Relaxed crystal structures

Cr6O11 (P-1), relaxed in r2SCAN:
{"group": "P-1", "cell": {"a": 5.332, "b": 6.927, "c": 9.375, "alpha": 89.6, "beta": 81.08, "gamma": 72.22}, "sites": [["Cr", "2i", 0.1728, 0.3072, 0.0614], ["Cr", "2i", 0.1808, 0.8077, 0.0597], ["Cr", "2i", 0.2289, 0.3599, 0.4139], ["Cr", "2i", 0.2312, 0.8601, 0.4126], ["Cr", "2i", 0.3089, 0.4309, 0.7588], ["Cr", "2i", 0.3139, 0.923, 0.7602], ["O", "2i", 0.0145, 0.092, 0.1117], ["O", "2i", 0.054, 0.4232, 0.2483], ["O", "2i", 0.0989, 0.6398, 0.4731], ["O", "2i", 0.1236, 0.9828, 0.6043], ["O", "2i", 0.1806, 0.2068, 0.8527], ["O", "2i", 0.2153, 0.5445, 0.9651], ["O", "2i", 0.3412, 0.7383, 0.22], ["O", "2i", 0.3608, 0.0794, 0.3512], ["O", "2i", 0.4088, 0.3014, 0.5758], ["O", "2i", 0.4396, 0.6428, 0.6989], ["O", "2i", 0.4744, 0.8332, 0.9311]]}

Cr8O21 (P1), relaxed in r2SCAN:
{"group": "P1", "cell": {"a": 5.332, "b": 6.59, "c": 12.285, "alpha": 74.31, "beta": 88.89, "gamma": 76.99}, "sites": [["Cr", "1a", 0.1371, 0.3839, 0.2455], ["Cr", "1a", 0.8647, 0.6093, 0.7522], ["Cr", "1a", 0.2057, 0.1625, 0.5992], ["Cr", "1a", 0.7949, 0.8338, 0.3975], ["Cr", "1a", 0.2133, 0.776, 0.0264], ["Cr", "1a", 0.7459, 0.2406, 0.9746], ["Cr", "1a", 0.3651, 0.6354, 0.5739], ["Cr", "1a", 0.6353, 0.3614, 0.4227], ["O", "1a", 0.9427, 0.987, 0.9817], ["O", "1a", 0.0631, 0.7236, 0.4753], ["O", "1a", 0.9359, 0.2722, 0.5224], ["O", "1a", 0.1536, 0.5777, 0.7004], ["O", "1a", 0.8489, 0.4201, 0.2978], ["O", "1a", 0.1209, 0.5444, 0.1055], ["O", "1a", 0.8833, 0.4422, 0.8907], ["O", "1a", 0.1498, 0.1366, 0.7269], ["O", "1a", 0.8532, 0.8583, 0.27], ["O", "1a", 0.2393, 0.1404, 0.2504], ["O", "1a", 0.7622, 0.8509, 0.7513], ["O", "1a", 0.3341, 0.9273, 0.5761], ["O", "1a", 0.6672, 0.0696, 0.42], ["O", "1a", 0.348, 0.7251, 0.9193], ["O", "1a", 0.7121, 0.2797, 0.0949], ["O", "1a", 0.3335, 0.4536, 0.3227], ["O", "1a", 0.669, 0.5437, 0.6728], ["O", "1a", 0.4143, 0.3374, 0.5559], ["O", "1a", 0.5852, 0.6597, 0.4406], ["O", "1a", 0.4089, 0.8359, 0.0985], ["O", "1a", 0.4765, 0.2501, 0.9231]]}
